Relaxed structures: amorphous In50Hf26Zr24 oxide

A learned potential made each cell by melting and quenching, and DFT then relaxed it at 0 K.

A cell of the glass, with its volume free (Hf9In18O63Zr9), relaxed in r2SCAN+rVV10:
99
Lattice="10.7948 0 0 0 10.7948 0 0 0 10.7948" pbc="T T T"
O 9.245 8.684 0.028
O 10.239 0.805 0.176
In 2.858 6.536 0.156
O 4.076 4.814 0.595
In 5.194 9.027 0.577
O 2.589 2.67 0.715
O 6.846 7.813 1.026
O 1.459 9.886 1.138
In 2.923 0.681 1.249
In 6.238 1.671 1.167
O 6.366 3.931 1.247
O 10.299 3.718 1.305
O 9.06 6.252 1.344
O 4 7.517 1.599
In 8.271 9.258 1.728
O 6.536 10.436 1.686
Zr 8.268 4.269 1.753
O 1.893 5.372 1.765
Zr 5.672 6.02 1.836
Hf 10.346 1.733 1.866
Hf 3.147 3.861 2.304
In 0.014 5.841 2.256
O 4.567 2.114 2.358
O 4.02 10.046 2.468
O 1.384 1.505 2.621
O 8.301 2.334 2.55
In 2.406 8.709 2.632
O 9.443 0.065 2.775
O 7.303 5.431 3.11
O 4.419 5.189 3.228
O 0.666 7.603 3.174
O 8.632 8.38 3.547
O 5.906 7.531 3.582
In 5.673 9.652 3.701
In 10.413 9.357 3.967
O 2.801 3.097 4.237
O 1.537 10.156 4.175
O 10.373 2.351 4.336
O 0.078 5.139 4.285
O 6.558 0.644 4.417
Hf 8.495 1.342 4.391
In 4.91 1.98 4.39
O 2.792 7.919 4.606
Hf 1.538 1.456 4.682
In 7.72 6.93 4.695
In 4.459 6.626 4.865
O 3.494 0.73 5.167
Zr 1.145 6.631 5.217
O 9.457 10.756 5.446
O 4.927 8.983 5.571
O 8.193 2.821 5.71
O 5.196 3.522 5.708
Hf 10.095 3.928 5.843
O 8.498 5.299 5.769
O 2.866 5.649 5.845
O 10.735 8.213 5.793
Zr 2.854 9.641 5.912
O 1.133 2.853 6.328
O 7.904 8.502 6.263
In 3.162 3.715 6.375
O 5.847 6.206 6.38
O 1.345 0.238 6.509
Hf 6.889 4.257 6.581
O 0.351 5.61 6.852
Zr 9.565 9.403 6.959
In 6.206 9.254 7.215
O 2.237 8.137 7.324
O 4.165 10.198 7.628
O 9.766 3.025 7.887
Hf 0.809 1.525 8.005
O 3.202 2.348 8.015
O 6.592 2.782 8.006
O 6.793 0.128 8.198
O 9.881 0.307 8.247
O 7.219 5.242 8.328
Hf 0.846 6.886 8.421
In 4.956 1.151 8.536
Zr 5.536 6.493 8.5
O 10.514 8.598 8.52
In 8.262 1.559 8.579
O 4.627 4.669 8.674
O 6.996 7.929 8.828
In 2.972 9.314 9.102
O 1.582 0.088 9.252
O 1.107 2.968 9.416
O 2.02 5.439 9.353
O 10.023 6.185 9.43
O 4.312 7.749 9.63
In 10.253 4.127 9.739
Zr 3.077 3.596 9.772
Zr 6.403 3.912 9.853
O 1.549 8.001 10.14
O 4.922 2.409 10.209
Hf 8.213 6.84 10.268
Zr 0.131 9.798 10.302
O 7.594 2.123 10.467
O 8.337 4.58 10.457
O 6.237 5.964 10.48
O 4.174 10.581 10.451

A cell of the glass, with its volume free (Hf10In18O63Zr8), relaxed in r2SCAN+rVV10:
99
Lattice="10.8701 0 0 0 10.8701 0 0 0 10.8701" pbc="T T T"
O 7.648 9.25 0.084
O 10.539 9.295 0.12
O 4.919 10.598 0.242
Hf 5.783 1.779 0.374
O 9.606 3.9 0.601
O 5.949 6.309 0.606
O 1.36 1.49 0.671
In 3.259 5.211 0.733
Zr 7.776 4.75 0.773
O 2.229 9.971 0.814
In 0.071 5.624 0.961
O 1.512 4.012 1.116
O 9.537 0.691 1.212
O 3.759 1.436 1.46
O 8.992 6.586 1.465
Hf 0.444 10.699 1.652
O 4.224 3.898 2.036
O 3.571 6.676 2.106
O 5.474 8.565 2.133
O 6.561 1.819 2.307
In 4.13 10.324 2.267
Hf 2.32 2.612 2.413
O 6.862 4.647 2.564
Zr 5.518 6.391 2.655
In 8.242 0.684 2.816
O 0.609 6.543 2.824
O 7.921 9.552 2.992
In 9.344 7.943 3.134
O 1.203 1.075 3.2
O 10.715 9.572 3.202
Hf 5.537 3.22 3.496
O 2.613 9.615 3.455
O 7.347 7.052 3.711
In 2.619 7.631 3.667
O 1.446 3.769 4.043
O 3.726 2.369 4.065
Zr 6.353 8.955 4.145
O 5.283 10.692 4.061
O 5.23 5.049 4.394
O 4.739 7.632 4.376
O 9.606 4.596 4.451
O 9.091 1.188 4.604
Hf 0.52 5.605 4.623
In 1.126 10.386 4.751
O 7.078 3.224 4.962
In 7.572 5.387 5.022
O 2.436 6.103 5.018
O 10.238 7.388 4.976
Zr 2.37 2.785 5.618
Hf 9.461 2.89 5.587
O 7.605 9.221 5.708
In 4.43 6.172 5.919
In 4.597 0.323 5.983
O 2.382 0.656 6.04
O 1.83 8.718 6.056
O 0.423 2.385 6.256
O 6.5 6.636 6.445
In 8.459 0.101 6.51
O 10.542 10.218 6.542
O 6.462 0.806 6.682
O 4.21 2.309 6.667
O 8.503 4.5 6.805
Hf 10.831 8.114 6.752
O 0.311 5.975 6.888
O 4.956 9.262 6.952
In 6.756 2.792 7.056
O 2.49 4.197 7.133
O 8.74 2.048 7.264
Hf 7.096 8.286 7.457
O 3.472 6.705 7.632
In 0.849 0.809 7.748
O 9.013 7.426 7.682
Zr 3.212 8.734 7.828
O 5.552 4.208 7.894
Zr 9.469 5.454 8.3
Hf 3.77 3.18 8.415
O 1.22 7.846 8.407
O 8.222 9.875 8.361
Zr 1.763 5.763 8.478
O 2.248 10.39 8.798
O 0.247 4.33 8.928
O 2.069 2.139 9.083
O 6.192 7.633 9.098
O 10.369 1.038 9.335
In 5.784 5.595 9.409
O 3.638 4.861 9.59
O 4.504 1.793 9.662
O 7.926 5.526 9.663
O 3.652 8.394 9.799
O 10.335 6.538 9.918
Zr 8.807 10.807 10.117
O 7.37 1.196 10.314
In 0.205 2.779 10.346
Hf 2.939 0.647 10.414
In 1.566 8.427 10.436
In 8.887 7.753 10.547
O 1.784 6.357 10.642
O 6.296 3.679 10.795
In 5.573 8.601 10.862

A cell of the glass, with its volume free (Hf9In18O63Zr9), relaxed in r2SCAN+rVV10:
99
Lattice="10.8473 0 0 0 10.8473 0 0 0 10.8473" pbc="T T T"
O 2.653 1.888 0.097
O 6.32 3.435 0.16
Hf 7.636 5.031 0.151
In 9.652 8.343 0.176
O 1.981 6.157 0.489
O 3.863 7.981 0.499
Hf 0.712 1.814 0.683
Hf 4.442 2.759 0.727
O 10.234 10.522 0.696
O 5.893 6.218 0.799
In 6.27 8.294 0.79
O 9.528 5.445 1.074
O 1.664 9.111 1.178
O 0.926 3.718 1.323
O 6.914 10.208 1.297
Hf 8.527 0.709 1.497
O 4.128 4.514 1.679
O 9.818 2.264 1.855
O 1.344 0.757 2.239
O 10.117 8.066 2.164
O 4.423 1.635 2.309
In 2.226 5.106 2.337
O 7.353 4.909 2.392
Hf 3.258 8.407 2.43
O 7.179 1.687 2.646
O 7.534 7.461 2.713
O 5.257 8.202 2.659
Zr 0.376 9.763 2.798
In 5.767 0.045 2.935
Zr 5.65 6.107 2.94
Zr 9.16 6.328 2.883
O 3.783 10.19 3.181
O 3.461 6.518 3.335
O 9.383 10.692 3.308
Zr 0.005 3.396 3.365
Hf 2.833 1.085 3.639
O 2.205 3.137 3.681
O 0.613 5.439 3.706
O 1.575 8.352 3.687
In 7.32 3.359 3.88
O 9.213 4.43 4.122
O 5.471 4.37 4.399
O 1.464 10.823 4.572
O 10.567 2.034 4.748
O 6.733 10.355 4.741
O 6.125 6.802 4.818
O 9.126 7.119 4.845
In 7.423 8.406 4.815
O 4.248 1.55 5.108
Hf 9.305 0.667 5.238
In 2.069 6.975 5.163
In 3.632 3.604 5.26
O 7.703 1.941 5.437
O 10.208 9.783 5.89
Zr 9.63 5.561 6.055
O 3.52 5.757 6.056
In 5.938 0.95 6.176
Zr 5.81 5.508 6.317
O 7.652 4.696 6.415
O 2.961 8.65 6.4
O 0.426 6.882 6.503
In 1.509 10.162 6.502
O 2.075 3.578 6.605
O 10.201 3.829 6.848
O 7.919 8.676 6.894
O 4.857 3.842 7.105
O 9.731 1.278 7.341
Hf 9.982 8.352 7.329
O 5.679 7.252 7.407
O 2.101 1.049 7.495
O 5.137 10.524 7.626
Zr 0.724 2.627 7.707
In 8.484 3.123 7.804
O 9.035 6.543 7.766
Zr 4.282 8.639 7.898
O 6.82 1.868 7.989
In 2.853 5.005 7.981
O 0.524 9.522 8.328
Hf 7.372 7.452 8.597
In 5.729 3.428 8.946
O 3.239 6.935 8.903
O 1.155 4.206 8.974
O 6.63 5.472 9.083
O 8.917 9.034 9.118
In 9.874 0.093 9.151
In 3.137 0.782 9.23
O 3.087 9.591 9.292
In 6.495 0.112 9.361
O 6.049 8.877 9.533
O 0.344 1.634 9.579
O 3.894 4.122 9.708
O 8.951 4.069 9.687
O 4.972 1.423 9.942
O 0.164 7.26 9.863
O 8.215 0.835 10.265
Zr 1.988 8.132 10.279
In 0.121 5.152 10.454
O 7.961 7.166 10.61
In 4.077 5.92 10.731

A cell of the glass, with its volume free (Hf9In18O63Zr9), relaxed in r2SCAN+rVV10:
99
Lattice="10.8341 0 0 0 10.8341 0 0 0 10.8341" pbc="T T T"
Hf 8.593 6.091 0.177
O 7.183 9.258 0.261
O 10.586 1.642 0.464
O 2.184 9.171 0.541
O 1.945 4.368 0.639
O 9.969 4.623 0.67
O 9.391 7.823 0.776
In 6.259 3.168 1.157
In 3.483 0.508 1.31
O 8.124 2.425 1.445
O 5.072 4.739 1.4
O 0.947 6.547 1.424
In 3.961 8.312 1.516
O 9.929 10.236 1.559
O 5.512 1.183 1.685
O 1.994 1.765 1.76
In 0.353 8.457 1.76
O 7.609 6.291 1.897
Zr 7.85 8.511 2.096
Zr 0.601 4.696 2.406
O 5.903 7.98 2.387
Hf 0.284 0.892 2.567
O 3.818 6.708 2.839
O 10.616 2.94 2.896
O 1.177 9.899 2.944
O 3.924 10.036 2.854
Hf 5.831 6.028 2.978
O 7.18 10.131 3.276
In 8.599 2.467 3.543
O 9.372 8.419 3.594
Hf 5.561 0.397 3.709
O 7.007 4.191 3.697
O 2.082 4.532 3.838
O 10.122 5.646 3.795
O 9.679 0.737 4.021
O 4.447 2.193 4.061
O 1.728 7.805 4.295
O 1.71 0.909 4.351
Hf 2.466 9.896 4.479
O 6.878 1.691 4.568
Hf 2.986 6.197 4.554
O 6.941 6.693 4.664
In 2.527 2.692 4.832
O 4.766 5.165 4.798
Hf 8.42 5.273 4.933
In 8.637 10.026 4.852
In 10.626 7.39 4.964
O 4.479 10.373 5.221
Zr 5.728 3.226 5.313
O 9.067 3.435 5.415
O 4.105 7.676 5.984
O 1.847 5.954 6.309
O 9.781 8.827 6.315
O 1.676 9.591 6.292
O 7.098 10.383 6.281
O 9.293 6.328 6.433
O 1.263 2.975 6.508
O 3.914 3.213 6.524
In 5.717 6.388 6.473
O 6.939 4.661 6.555
Hf 5.201 9.632 6.952
O 9.657 0.776 7.068
In 10.184 2.881 7.082
O 6.201 2.192 7.272
In 2.526 7.531 7.491
O 6.604 8.004 7.522
Hf 0.161 10.057 7.498
In 2.355 4.344 7.594
O 3.778 0.034 7.785
Zr 7.716 0.812 7.809
Zr 8.769 7.559 8.007
In 4.254 1.902 8.385
O 8.51 2.907 8.362
O 5.185 5.28 8.501
O 4.138 8.537 8.501
Zr 6.654 3.924 8.561
O 1.255 8.638 8.647
O 9.343 9.376 8.721
O 6.276 10.378 8.684
O 2.386 5.987 9.029
O 0.815 0.209 9.176
O 0.151 3.503 9.202
O 3.174 3.435 9.278
O 9.876 6.396 9.257
Zr 2.722 9.9 9.514
O 7.439 6.929 9.563
Zr 5.881 8.26 9.707
O 8.282 0.924 9.892
O 5.822 2.394 9.888
O 3.105 1.019 10.158
In 0.725 5.671 10.24
Zr 9.237 2.892 10.448
O 7.579 4.316 10.37
In 9.901 10.492 10.409
In 1.601 2.464 10.514
In 3.875 5.159 10.45
In 6.389 0.332 10.749
O 4.663 7.082 10.765
O 4.62 9.836 10.793

A cell of the glass, with its volume free (Hf10In18O63Zr8), relaxed in r2SCAN+rVV10:
99
Lattice="10.8705 0 0 0 10.8705 0 0 0 10.8705" pbc="T T T"
Zr 8.327 3.722 0.037
In 2.478 2.181 0.258
O 3.795 9.975 0.416
O 3.854 3.77 0.508
O 1.174 5.158 0.626
O 1.993 7.629 0.692
Hf 10.221 1.135 0.79
O 6.615 4.688 0.797
O 4.551 6.674 0.793
O 9.402 5.447 0.861
In 7.511 9.407 0.869
O 7.283 7.352 1.219
O 0.565 10.381 1.332
O 0.825 2.378 1.516
O 10.2 7.861 1.527
O 8.905 2.709 1.706
O 6.694 0.21 1.793
In 4.685 0.077 2.095
In 0.007 4.147 2.121
O 3.236 1.484 2.211
In 5.017 4.661 2.17
Zr 3.484 7.715 2.354
O 9.478 0.529 2.646
Hf 8.809 6.818 2.639
Hf 10.354 9.592 2.76
O 6.164 2.991 2.876
O 8.338 8.996 2.887
Zr 7.6 1.465 3.186
O 4.822 6.465 3.292
O 4.166 9.334 3.321
O 3.326 4.108 3.442
O 9.71 5.138 3.529
In 1.709 1.401 3.646
O 2.12 7.097 3.721
O 1.036 10.308 3.917
O 0.584 3.077 4.029
O 5.555 0.792 4.143
O 10.143 8.007 4.163
In 4.63 2.709 4.299
O 7.694 6.94 4.321
O 7.91 10.86 4.739
O 8.379 2.544 4.917
In 2.481 5.292 4.902
In 1.185 8.546 5.033
Hf 8.339 8.85 5.024
In 5.812 6.606 5.109
Hf 10.053 3.929 5.217
O 3.262 1.425 5.275
O 5.587 4.343 5.381
Zr 4.704 10.266 5.396
O 6.166 8.8 5.622
O 0.6 5.235 5.909
O 3.091 9.195 5.874
O 9.962 9.937 5.909
O 3.77 6.562 6.151
Zr 8.954 0.847 6.292
In 7.06 3.469 6.543
O 10.434 2.426 6.649
O 8.729 4.738 6.581
O 2.894 3.929 6.68
O 8.733 7.857 6.943
O 0.971 7.939 6.987
O 6.466 6.293 7.148
O 4.651 0.248 7.285
Hf 3.359 1.945 7.312
In 4.608 5.089 7.386
O 1.752 0.93 7.524
O 7.642 10.366 7.519
Zr 2.939 8.018 7.593
O 7.879 1.987 7.658
O 5.257 3.076 7.757
In 6.722 8.535 7.769
In 1.121 4.976 7.887
In 10.306 9.076 7.855
Hf 8.529 6.102 8.016
O 9.862 0.26 8.29
Hf 0.326 1.82 8.509
O 4.809 8.414 8.494
O 2.431 6.341 8.738
O 2.599 9.555 8.857
O 10.321 5.833 8.973
O 1.626 3.32 9.056
Hf 7.932 0.659 9.229
O 7.571 4.903 9.345
O 4.851 5.279 9.442
O 7.641 7.516 9.398
Zr 4.449 10.345 9.361
O 3.874 1.535 9.546
O 0.021 8.455 9.735
In 5.279 3.189 9.881
O 6.42 10.213 9.909
O 9.623 2.344 9.985
O 1.01 0.86 10.226
O 6.993 2.193 10.321
Zr 6.371 6.352 10.507
In 3.026 5.664 10.625
In 1.611 9.582 10.66
O 8.919 10.642 10.821
Hf 0.037 6.756 10.868

A cell of the glass, with its volume free (Hf9In18O63Zr9), relaxed in r2SCAN+rVV10:
99
Lattice="10.8323 0 0 0 10.8323 0 0 0 10.8323" pbc="T T T"
In 0.96 4.606 0.025
O 4.695 2.07 0.463
O 7.895 10.548 0.482
Hf 0.679 1.341 0.561
O 2.011 2.953 0.69
O 2.421 8.799 0.741
Zr 5.718 4.011 0.847
O 7.694 7.591 1.063
O 5.056 9.88 1.087
In 6.243 0.805 1.233
Hf 3.079 6.943 1.282
O 7.348 2.663 1.359
O 2.559 0.549 1.478
O 4.157 5.13 1.63
O 10.781 10.57 1.602
O 9.32 5.636 1.681
O 1.459 5.697 1.675
O 10.278 2.416 1.95
In 3.297 2.356 2.297
O 6.828 5.19 2.318
Zr 8.749 3.708 2.354
In 8.897 10.022 2.405
In 1.712 9.797 2.622
O 4.534 7.433 2.71
O 5.117 3.215 2.826
In 0.096 6.458 2.975
Hf 7.802 6.972 3.035
O 1.904 7.783 3.056
O 9.724 8.177 3.232
O 6.078 0.486 3.307
O 7.241 8.936 3.278
Hf 5.034 5.334 3.534
O 1.917 2.888 3.734
Hf 5.262 8.995 3.712
In 0.029 1.773 3.845
O 10.513 4.359 3.829
O 3.584 10.047 3.834
O 9.127 0.427 4.12
O 8.01 3.195 4.097
O 1.253 0.195 4.273
Hf 6.202 2.158 4.383
O 6.288 6.733 4.4
O 3.216 5.489 4.515
O 8.889 6.172 4.551
Zr 1.44 4.507 4.905
O 4.262 1.856 5.052
O 5.711 4.162 5.082
O 0.762 6.628 5.116
In 2.65 7.562 5.052
Hf 2.949 0.352 5.443
In 9.898 7.881 5.446
O 4.599 8.191 5.535
In 9.081 4.362 5.634
O 10.131 2.429 5.736
O 7.054 1.513 6.145
Zr 8.965 0.684 6.151
O 2.242 9.301 6.32
In 4.221 3.548 6.388
O 2.218 3.553 6.422
O 10.119 9.77 6.429
In 6.5 6.488 6.511
O 8.08 7.901 6.533
O 4.597 10.589 6.637
O 0.045 4.784 6.869
O 1.797 0.957 7.032
O 7.807 4.871 7.192
O 5.138 5.084 7.517
O 2.789 6.767 7.476
Hf 4.03 8.903 7.506
In 0.589 2.713 7.599
O 10.76 7.732 7.744
O 10.118 1.115 7.842
In 5.983 0.672 7.921
Zr 0.93 10.183 7.92
O 7.885 10.479 7.883
O 4.695 2.371 8.079
O 5.402 7.549 8.09
Zr 0.961 6.11 8.182
Zr 8.93 8.761 8.167
In 6.58 3.783 8.504
O 2.561 9.285 8.896
O 1.688 3.902 8.954
Zr 4.135 6.154 9.056
O 7.129 1.925 9.24
O 10.254 9.897 9.344
O 5.052 10.013 9.26
O 7.832 7.7 9.428
In 8.883 0.846 9.634
In 3.303 2.636 9.666
O 2.034 0.806 9.79
O 10.367 5.767 9.801
O 4.647 4.341 9.937
O 2.301 6.217 10.044
O 10.336 2.296 10.149
O 7.219 4.802 10.324
Zr 8.554 6.209 10.628
Hf 3.37 10.204 10.61
O 4.661 7.278 10.676
In 6.289 8.677 10.667
